Relaxed structures: I-42d AgAlTe2(110) on Imma Zn2SnO4(010) [spinel (110)]

2 cells of AgAlTe2(110) on 2 of Zn2SnO4(010), with [1-10] along [001]; the film is strained by −0.5% and −3.4% in the plane and +1.7% along its normal. The learned potential PET-MAD placed the film on the substrate, for up to three pairs of terminations. DFT then relaxed up to 6 Å on each side of the interface, with the rest of the substrate held and the rest of the film rigid, and the same atoms of each slab alone.

The interface (18 Ag, 18 Al, 128 O, 32 Sn, 36 Te and 64 Zn atoms), relaxed in r2SCAN+rVV10:
296
Lattice="0 8.6596 0 -11.9688 0 0 0 0 57.6" pbc="T T F"
O -10.431 4.571 6.675
O -7.521 4.571 6.673
O -4.446 4.571 6.675
O -1.537 4.571 6.673
O -10.515 8.418 6.673
O -7.44 8.416 6.674
O -4.531 8.418 6.673
O -1.456 8.416 6.674
Zn -10.473 6.496 6.911
Zn -7.479 6.494 6.909
Zn -4.488 6.496 6.911
Zn -1.495 6.494 6.909
Zn -8.977 0.754 7.104
Zn -2.993 0.754 7.104
Zn -11.968 3.574 7.104
Zn -5.983 3.574 7.104
Sn -5.984 0.033 8.064
Sn 0 0.033 8.064
Sn -8.975 4.294 8.065
Sn -2.99 4.294 8.065
O -8.976 6.356 8.223
O -2.991 6.356 8.223
O -5.984 6.633 8.223
O 0.001 6.633 8.223
O -5.986 2.065 8.25
O -0.001 2.065 8.25
O -8.978 2.263 8.251
O -2.993 2.263 8.251
O -10.578 0.06 9.711
O -7.376 0.06 9.711
O -4.593 0.06 9.711
O -1.391 0.06 9.711
O -10.368 4.268 9.711
O -7.584 4.269 9.712
O -4.384 4.268 9.711
O -1.6 4.269 9.712
Zn -10.473 2.165 9.765
Zn -7.481 2.165 9.765
Zn -4.488 2.165 9.765
Zn -1.496 2.165 9.765
Zn -5.984 5.482 9.798
Zn 0 5.482 9.798
Zn -8.976 7.506 9.797
Zn -2.992 7.506 9.797
O -5.986 2.042 11.191
O -0.002 2.042 11.191
O -8.978 2.287 11.191
O -2.993 2.287 11.191
Sn -5.984 0 11.27
Sn 0 0 11.27
Sn -8.977 4.33 11.27
Sn -2.992 4.33 11.27
O -8.977 6.368 11.376
O -2.992 6.368 11.376
O -5.984 6.622 11.376
O 0 6.622 11.376
Zn -8.977 1.222 12.829
Zn -2.992 1.222 12.829
Zn -5.984 3.108 12.829
Zn 0 3.108 12.829
O -10.376 4.335 12.829
O -7.577 4.335 12.829
O -4.391 4.335 12.829
O -1.593 4.335 12.829
Zn -10.473 6.495 12.829
Zn -7.481 6.495 12.829
Zn -4.488 6.495 12.829
Zn -1.496 6.495 12.829
O -10.57 8.654 12.829
O -7.384 8.654 12.829
O -4.585 8.654 12.829
O -1.399 8.654 12.829
O -8.977 6.368 14.283
O -2.992 6.368 14.283
O -5.984 6.622 14.283
O 0 6.622 14.283
Sn -5.984 0 14.388
Sn 0 0 14.388
Sn -8.977 4.33 14.388
Sn -2.992 4.33 14.388
O -5.984 2.038 14.494
O 0 2.038 14.494
O -8.977 2.292 14.494
O -2.992 2.292 14.494
O -10.57 0.006 15.947
O -7.384 0.006 15.947
O -4.585 0.006 15.947
O -1.399 0.006 15.947
Zn -10.473 2.165 15.947
Zn -7.481 2.165 15.947
Zn -4.488 2.165 15.947
Zn -1.496 2.165 15.947
O -10.376 4.324 15.947
O -7.577 4.324 15.947
O -4.391 4.324 15.947
O -1.593 4.324 15.947
Zn -5.984 5.552 15.947
Zn 0 5.552 15.947
Zn -8.977 7.438 15.947
Zn -2.992 7.438 15.947
O -5.984 2.038 17.401
O 0 2.038 17.401
O -8.977 2.292 17.401
O -2.992 2.292 17.401
Sn -5.984 0 17.506
Sn 0 0 17.506
Sn -8.977 4.33 17.506
Sn -2.992 4.33 17.506
O -8.977 6.368 17.612
O -2.992 6.368 17.612
O -5.984 6.622 17.612
O 0 6.622 17.612
Zn -8.977 1.222 19.065
Zn -2.992 1.222 19.065
Zn -5.984 3.108 19.065
Zn 0 3.108 19.065
O -10.376 4.335 19.065
O -7.577 4.335 19.065
O -4.391 4.335 19.065
O -1.593 4.335 19.065
Zn -10.473 6.495 19.065
Zn -7.481 6.495 19.065
Zn -4.488 6.495 19.065
Zn -1.496 6.495 19.065
O -10.57 8.654 19.065
O -7.384 8.654 19.065
O -4.585 8.654 19.065
O -1.399 8.654 19.065
O -8.977 6.368 20.519
O -2.992 6.368 20.519
O -5.984 6.622 20.519
O 0 6.622 20.519
Sn -5.984 0 20.624
Sn 0 0 20.624
Sn -8.977 4.33 20.624
Sn -2.992 4.33 20.624
O -5.984 2.038 20.73
O 0 2.038 20.73
O -8.977 2.292 20.73
O -2.992 2.292 20.73
O -10.57 0.006 22.183
O -7.384 0.006 22.183
O -4.585 0.006 22.183
O -1.399 0.006 22.183
Zn -10.473 2.165 22.183
Zn -7.481 2.165 22.183
Zn -4.488 2.165 22.183
Zn -1.496 2.165 22.183
O -10.376 4.324 22.183
O -7.577 4.324 22.183
O -4.391 4.324 22.183
O -1.593 4.324 22.183
Zn -5.984 5.552 22.183
Zn 0 5.552 22.183
Zn -8.977 7.438 22.183
Zn -2.992 7.438 22.183
O -5.984 2.038 23.637
O 0 2.038 23.637
O -8.977 2.292 23.637
O -2.992 2.292 23.637
Sn -5.984 0 23.742
Sn 0 0 23.742
Sn -8.977 4.33 23.742
Sn -2.992 4.33 23.742
O -8.977 6.368 23.848
O -2.992 6.368 23.848
O -5.984 6.622 23.848
O 0 6.622 23.848
O -10.579 0.008 25.293
O -7.356 0.001 25.315
O -1.389 0.002 25.316
Zn -8.956 1.201 25.279
Zn -3.014 1.187 25.258
Zn -11.966 3.118 25.292
Zn -5.982 3.069 25.346
O -10.364 4.307 25.314
O -7.557 4.318 25.293
O -4.405 4.327 25.29
O -1.591 4.325 25.289
Zn -10.486 6.473 25.266
Zn -7.443 6.486 25.276
Zn -4.508 6.496 25.282
Zn -1.482 6.473 25.273
O -4.603 8.646 25.294
O -8.949 6.315 26.607
O -2.993 6.319 26.654
O -0.011 6.621 26.727
Sn -3.014 4.305 26.838
O -5.982 6.623 26.787
Sn -5.98 0.018 26.925
O -8.889 2.309 26.933
O -2.972 2.294 26.877
Sn -8.934 4.313 26.866
Sn -0.009 8.643 26.886
O -11.942 2.071 27.023
O -5.947 2.075 27.081
Zn -9.15 7.506 28.068
Zn -3.088 7.506 28.144
Zn -10.338 1.973 28.242
O -10.591 0.025 28.309
O -7.55 0.038 28.271
O -4.549 0.025 28.32
Zn -1.484 2.176 28.279
O -1.485 0.043 28.387
O -1.505 4.384 28.372
Zn -5.914 5.558 28.417
Zn -11.931 5.686 28.45
Zn -4.353 1.959 28.467
O -7.49 4.285 28.491
O -4.358 4.312 28.466
O -10.263 4.595 28.468
Zn -7.378 2.163 28.585
O -2.824 2.357 29.692
O -8.483 6.668 29.717
O -9.193 2.445 29.768
O -3.013 6.403 29.809
Sn -2.849 4.343 29.911
Sn -8.873 4.698 29.971
O -0.041 6.688 30.133
O -6.362 1.408 30.208
O -5.764 6.741 30.205
Sn -7.154 8.213 30.227
Sn -0.873 8.456 30.323
O -11.794 1.5 30.418
Al -4.215 6.851 31.008
Al -10.258 1.956 31.082
Ag -5.197 2.088 31.989
Te -3.042 0.189 32.126
Ag -11.114 6.469 32.243
Te -9.184 8.534 32.282
Te -9.692 4.113 32.509
Te -3.784 4.553 32.49
Te -6.193 6.787 33.987
Te -0.295 2.348 34.056
Te -6.417 2.205 34.501
Al -1.86 4.295 34.5
Te -0.548 6.564 34.577
Al -7.803 8.657 34.592
Ag -7.709 4.669 34.702
Ag -1.932 0.304 34.784
Ag -5.26 6.42 36.529
Te -9.471 0.028 36.598
Ag -11.215 2.218 36.566
Te -3.445 4.32 36.587
Al -4.971 2.219 36.693
Al -10.95 6.543 36.694
Te -9.463 4.411 36.796
Te -3.587 0.032 36.883
Te -6.454 2.293 38.858
Te -0.469 6.623 38.858
Ag -8.029 0.045 38.965
Al -2.003 0.057 38.959
Al -7.987 4.387 38.959
Ag -2.044 4.375 38.965
Te -0.451 2.139 39.057
Te -6.435 6.469 39.057
Te -9.432 4.307 41.142
Te -3.447 8.637 41.142
Al -10.978 2.22 41.241
Ag -5.038 2.216 41.23
Ag -11.023 6.545 41.23
Al -4.993 6.549 41.241
Te -9.44 0.128 41.34
Te -3.456 4.458 41.34
Te -0.469 2.293 43.415
Te -6.454 6.623 43.415
Ag -2.044 0.045 43.523
Al -7.987 0.057 43.517
Ag -8.029 4.375 43.523
Al -2.003 4.387 43.517
Te -6.435 2.139 43.615
Te -0.451 6.469 43.615
Te -3.447 4.307 45.7
Te -9.432 8.637 45.7
Ag -11.023 2.216 45.787
Al -4.993 2.22 45.799
Al -10.978 6.549 45.799
Ag -5.038 6.545 45.787
Te -3.456 0.128 45.897
Te -9.44 4.458 45.897
Te -6.561 2.24 47.87
Te -0.577 6.57 47.87
Al -1.939 0.127 48.058
Te -0.518 2.32 48.144
Al -7.923 4.457 48.058
Te -6.502 6.65 48.144
Ag -8.468 0.167 48.363
Ag -2.484 4.497 48.363
Ag -4.494 2.385 49.617
Ag -10.478 6.715 49.617
Al -10.39 2.051 49.654
Al -4.405 6.38 49.654
Te -9.252 4.289 50.282
Te -3.268 8.618 50.282
Te -9.416 0.149 50.956
Te -3.431 4.479 50.956

The strained slab of I-42d AgAlTe2(110) alone (18 Ag, 18 Al and 36 Te atoms), relaxed in r2SCAN+rVV10:
72
Lattice="0 8.6596 0 -11.9688 0 0 0 0 33.6" pbc="T T F"
Te -9.405 4.262 7.078
Te -3.421 8.592 7.079
Te -9.215 0.111 7.753
Te -3.231 4.44 7.753
Ag -4.428 2.024 8.44
Al -10.352 2.353 8.387
Ag -10.413 6.354 8.44
Al -4.367 6.683 8.387
Ag -8.41 4.261 9.639
Ag -2.425 8.591 9.639
Te -0.475 2.078 9.904
Te -6.46 6.407 9.904
Al -1.894 4.277 9.977
Al -7.878 8.607 9.977
Te -6.513 2.172 10.158
Te -0.528 6.502 10.158
Te -3.389 4.254 12.151
Te -9.373 8.584 12.151
Te -3.42 0.103 12.305
Ag -10.977 2.166 12.263
Al -4.977 2.2 12.273
Te -9.404 4.433 12.305
Al -10.962 6.53 12.273
Ag -4.993 6.496 12.263
Te -6.436 2.244 14.432
Te -0.452 6.574 14.432
Al -1.985 0.008 14.534
Al -7.97 4.338 14.534
Ag -2.027 4.325 14.539
Ag -8.011 8.655 14.539
Te -0.433 2.09 14.632
Te -6.417 6.42 14.632
Te -9.414 4.258 16.717
Te -3.43 8.588 16.717
Al -10.96 2.17 16.816
Ag -5.021 2.166 16.804
Ag -11.005 6.496 16.804
Al -4.976 6.5 16.816
Te -9.423 0.079 16.914
Te -3.438 4.409 16.914
Te -0.452 2.244 18.99
Te -6.436 6.574 18.99
Al -7.97 0.008 19.092
Ag -8.011 4.325 19.097
Al -1.985 4.338 19.092
Ag -2.027 8.655 19.097
Te -6.417 2.09 19.189
Te -0.433 6.42 19.189
Te -3.43 4.258 21.275
Te -9.414 8.588 21.275
Ag -11.005 2.166 21.362
Al -4.976 2.17 21.373
Al -10.96 6.5 21.373
Ag -5.021 6.496 21.362
Te -3.438 0.079 21.472
Te -9.423 4.409 21.472
Te -6.544 2.19 23.445
Te -0.559 6.52 23.445
Al -1.921 0.078 23.633
Al -7.906 4.407 23.633
Te -0.5 2.271 23.719
Te -6.485 6.601 23.719
Ag -8.45 0.117 23.938
Ag -2.466 4.447 23.938
Al -10.372 2.001 25.229
Ag -4.476 2.335 25.191
Al -4.388 6.331 25.229
Ag -10.461 6.665 25.191
Te -9.235 4.239 25.856
Te -3.251 8.569 25.856
Te -9.398 0.099 26.53
Te -3.414 4.429 26.53

The interface (18 Ag, 18 Al, 128 O, 32 Sn, 36 Te and 64 Zn atoms), relaxed in r2SCAN+rVV10:
296
Lattice="0 8.6596 0 -11.9688 0 0 0 0 57.6" pbc="T T F"
O -11.963 2.157 6.639
O -8.974 2.173 6.634
O -5.979 2.157 6.639
O -2.989 2.173 6.634
O -8.975 6.004 6.729
O -2.99 6.004 6.729
O -11.964 6.984 6.732
O -5.98 6.984 6.732
Sn -11.966 0.271 6.876
Sn -5.982 0.271 6.876
Sn -8.976 4.059 6.875
Sn -2.991 4.059 6.875
Zn -10.467 6.497 8.114
Zn -7.476 6.492 8.113
Zn -4.483 6.497 8.114
Zn -1.492 6.492 8.113
O -7.42 0.022 8.349
O -1.435 0.022 8.349
O -10.412 4.306 8.35
O -4.428 4.306 8.35
O -10.53 0.024 8.352
O -4.546 0.024 8.352
Zn -8.974 1.258 8.367
Zn -2.99 1.258 8.367
Zn -5.984 3.07 8.371
Zn 0.001 3.07 8.371
O -7.54 4.306 8.351
O -1.555 4.306 8.351
O -8.978 6.412 9.667
O -2.993 6.412 9.667
O -5.986 6.577 9.667
O -0.001 6.577 9.667
Sn -8.976 4.396 9.891
Sn -2.992 4.396 9.891
Sn -5.984 8.593 9.89
Sn 0 8.593 9.89
O -5.984 1.984 10.005
O 0 1.984 10.005
O -8.976 2.345 10.002
O -2.991 2.345 10.002
Zn -10.47 2.163 11.421
Zn -7.478 2.166 11.422
Zn -4.486 2.163 11.421
Zn -1.494 2.166 11.422
O -10.379 4.351 11.431
O -7.573 4.352 11.431
O -4.394 4.351 11.431
O -1.589 4.352 11.431
Zn -5.984 5.582 11.39
Zn 0.001 5.582 11.39
Zn -8.976 7.408 11.391
Zn -2.992 7.408 11.391
O -10.567 8.638 11.431
O -7.386 8.639 11.431
O -4.582 8.638 11.431
O -1.402 8.639 11.431
O -5.984 2.038 12.873
O 0 2.038 12.873
O -8.977 2.292 12.873
O -2.992 2.292 12.873
Sn -5.984 0 12.979
Sn 0 0 12.979
Sn -8.977 4.33 12.979
Sn -2.992 4.33 12.979
O -8.977 6.368 13.085
O -2.992 6.368 13.085
O -5.984 6.622 13.085
O 0 6.622 13.085
Zn -8.977 1.222 14.538
Zn -2.992 1.222 14.538
Zn -5.984 3.108 14.538
Zn 0 3.108 14.538
O -10.376 4.335 14.538
O -7.577 4.335 14.538
O -4.391 4.335 14.538
O -1.593 4.335 14.538
Zn -10.473 6.495 14.538
Zn -7.481 6.495 14.538
Zn -4.488 6.495 14.538
Zn -1.496 6.495 14.538
O -10.57 8.654 14.538
O -7.384 8.654 14.538
O -4.585 8.654 14.538
O -1.399 8.654 14.538
O -8.977 6.368 15.991
O -2.992 6.368 15.991
O -5.984 6.622 15.991
O 0 6.622 15.991
Sn -5.984 0 16.097
Sn 0 0 16.097
Sn -8.977 4.33 16.097
Sn -2.992 4.33 16.097
O -5.984 2.038 16.203
O 0 2.038 16.203
O -8.977 2.292 16.203
O -2.992 2.292 16.203
O -10.57 0.006 17.656
O -7.384 0.006 17.656
O -4.585 0.006 17.656
O -1.399 0.006 17.656
Zn -10.473 2.165 17.656
Zn -7.481 2.165 17.656
Zn -4.488 2.165 17.656
Zn -1.496 2.165 17.656
O -10.376 4.324 17.656
O -7.577 4.324 17.656
O -4.391 4.324 17.656
O -1.593 4.324 17.656
Zn -5.984 5.552 17.656
Zn 0 5.552 17.656
Zn -8.977 7.438 17.656
Zn -2.992 7.438 17.656
O -5.984 2.038 19.109
O 0 2.038 19.109
O -8.977 2.292 19.109
O -2.992 2.292 19.109
Sn -5.984 0 19.215
Sn 0 0 19.215
Sn -8.977 4.33 19.215
Sn -2.992 4.33 19.215
O -8.977 6.368 19.32
O -2.992 6.368 19.32
O -5.984 6.622 19.32
O 0 6.622 19.32
Zn -8.977 1.222 20.774
Zn -2.992 1.222 20.774
Zn -5.984 3.108 20.774
Zn 0 3.108 20.774
O -10.376 4.335 20.774
O -7.577 4.335 20.774
O -4.391 4.335 20.774
O -1.593 4.335 20.774
Zn -10.473 6.495 20.774
Zn -7.481 6.495 20.774
Zn -4.488 6.495 20.774
Zn -1.496 6.495 20.774
O -10.57 8.654 20.774
O -7.384 8.654 20.774
O -4.585 8.654 20.774
O -1.399 8.654 20.774
O -8.977 6.368 22.227
O -2.992 6.368 22.227
O -5.984 6.622 22.227
O 0 6.622 22.227
Sn -5.984 0 22.333
Sn 0 0 22.333
Sn -8.977 4.33 22.333
Sn -2.992 4.33 22.333
O -5.984 2.038 22.438
O 0 2.038 22.438
O -8.977 2.292 22.438
O -2.992 2.292 22.438
O -10.57 0.006 23.892
O -7.384 0.006 23.892
O -4.585 0.006 23.892
O -1.399 0.006 23.892
Zn -10.473 2.165 23.892
Zn -7.481 2.165 23.892
Zn -4.488 2.165 23.892
Zn -1.496 2.165 23.892
O -10.376 4.324 23.892
O -7.577 4.324 23.892
O -4.391 4.324 23.892
O -1.593 4.324 23.892
Zn -5.984 5.552 23.892
Zn 0 5.552 23.892
Zn -8.977 7.438 23.892
Zn -2.992 7.438 23.892
O -11.963 2.037 25.339
O -5.988 2.05 25.332
O -2.992 2.286 25.338
Sn -11.966 0.005 25.435
O -8.972 2.291 25.36
Sn -2.994 4.322 25.443
Sn -5.991 0.015 25.461
Sn -8.973 4.32 25.467
O -8.976 6.357 25.544
O -2.987 6.363 25.534
O -11.965 6.632 25.534
O -5.994 6.628 25.533
Zn -4.49 6.503 26.944
Zn -8.956 1.236 27.02
Zn -3.022 1.208 26.981
Zn -5.983 3.142 26.97
Zn -11.965 3.155 26.966
O -10.363 4.348 27.009
O -4.381 4.339 26.989
O -1.602 4.342 26.983
Zn -10.488 6.46 26.96
Zn -7.481 6.503 26.96
Zn -1.491 6.471 26.962
O -4.604 8.646 27.003
O -10.55 8.652 27.003
O -7.383 8.655 27.014
O -1.405 8.65 26.986
O -7.609 4.33 27.078
O -8.962 6.388 28.42
O -3.003 6.378 28.404
O -5.991 6.612 28.396
O -0.003 6.639 28.405
Sn -11.967 0.008 28.513
O -11.963 2.031 28.613
O -6.028 2.05 28.599
Sn -2.994 4.33 28.588
Sn -5.991 8.636 28.646
O -2.946 2.245 28.665
O -9.087 2.298 28.741
Sn -8.998 4.372 28.666
Zn -9.043 7.763 29.703
Zn -3.034 7.774 29.68
Zn -7.508 2.126 29.925
Zn -5.823 5.444 29.898
O -7.529 0.15 29.986
O -4.515 0.179 29.994
Zn -4.54 2.169 30.006
Zn -1.463 2.281 30.003
O -4.407 4.152 30.003
O -1.569 4.283 29.989
O -10.405 4.362 30.042
Zn -0.006 5.426 29.956
O -1.365 0 30.096
Zn -10.646 2.424 30.116
O -7.575 4.194 30.247
O -10.704 8.581 30.187
Al -0.094 8.536 31.383
Al -7.372 4.413 32.029
Ag -2.918 4.396 31.978
Te -0.115 2.239 32.332
Te -5.762 6.388 32.311
Te -6.023 2.182 32.401
Te -0.476 6.278 32.487
Ag -7.463 8.474 32.495
Te -2.944 0.103 33.983
Te -9.04 4.277 34.106
Al -10.674 6.252 34.431
Te -9.253 8.452 34.519
Al -4.58 1.899 34.657
Te -3.288 4.174 34.67
Ag -10.615 2.169 34.823
Ag -4.363 6.739 34.999
Ag -2.077 8.28 36.525
Ag -7.876 4.086 36.618
Te -0.161 6.229 36.619
Te -6.238 1.884 36.67
Al -1.69 4.128 36.742
Al -7.763 8.45 36.716
Te -0.332 1.916 36.914
Te -6.271 6.332 36.87
Te -3.211 4.202 38.899
Te -9.195 8.531 38.899
Al -10.729 1.966 39
Ag -4.786 1.953 39.006
Ag -10.771 6.283 39.006
Al -4.745 6.295 39
Te -9.177 4.048 39.098
Te -3.192 8.377 39.098
Te -0.205 1.886 41.184
Te -6.189 6.215 41.184
Al -7.735 4.128 41.282
Ag -1.796 4.124 41.271
Ag -7.78 8.454 41.271
Al -1.751 8.458 41.282
Te -6.198 2.036 41.381
Te -0.213 6.366 41.381
Te -9.195 4.202 43.457
Te -3.211 8.531 43.457
Ag -10.771 1.953 43.564
Al -4.745 1.966 43.558
Al -10.729 6.295 43.558
Ag -4.786 6.283 43.564
Te -3.192 4.048 43.656
Te -9.177 8.377 43.656
Te -6.189 1.886 45.741
Te -0.205 6.215 45.741
Ag -7.78 4.124 45.828
Al -1.751 4.128 45.84
Al -7.735 8.458 45.84
Ag -1.796 8.454 45.828
Te -0.213 2.036 45.939
Te -6.198 6.366 45.939
Te -3.319 4.148 47.912
Te -9.303 8.478 47.912
Al -10.665 2.035 48.099
Al -4.681 6.365 48.099
Te -9.245 4.229 48.185
Te -3.26 8.558 48.185
Ag -5.226 2.075 48.405
Ag -11.21 6.405 48.405
Al -7.147 3.959 49.695
Ag -1.251 4.293 49.658
Al -1.163 8.289 49.695
Ag -7.236 8.623 49.658
Te -0.026 1.867 50.323
Te -6.01 6.197 50.323
Te -6.173 2.057 50.997
Te -0.189 6.387 50.997
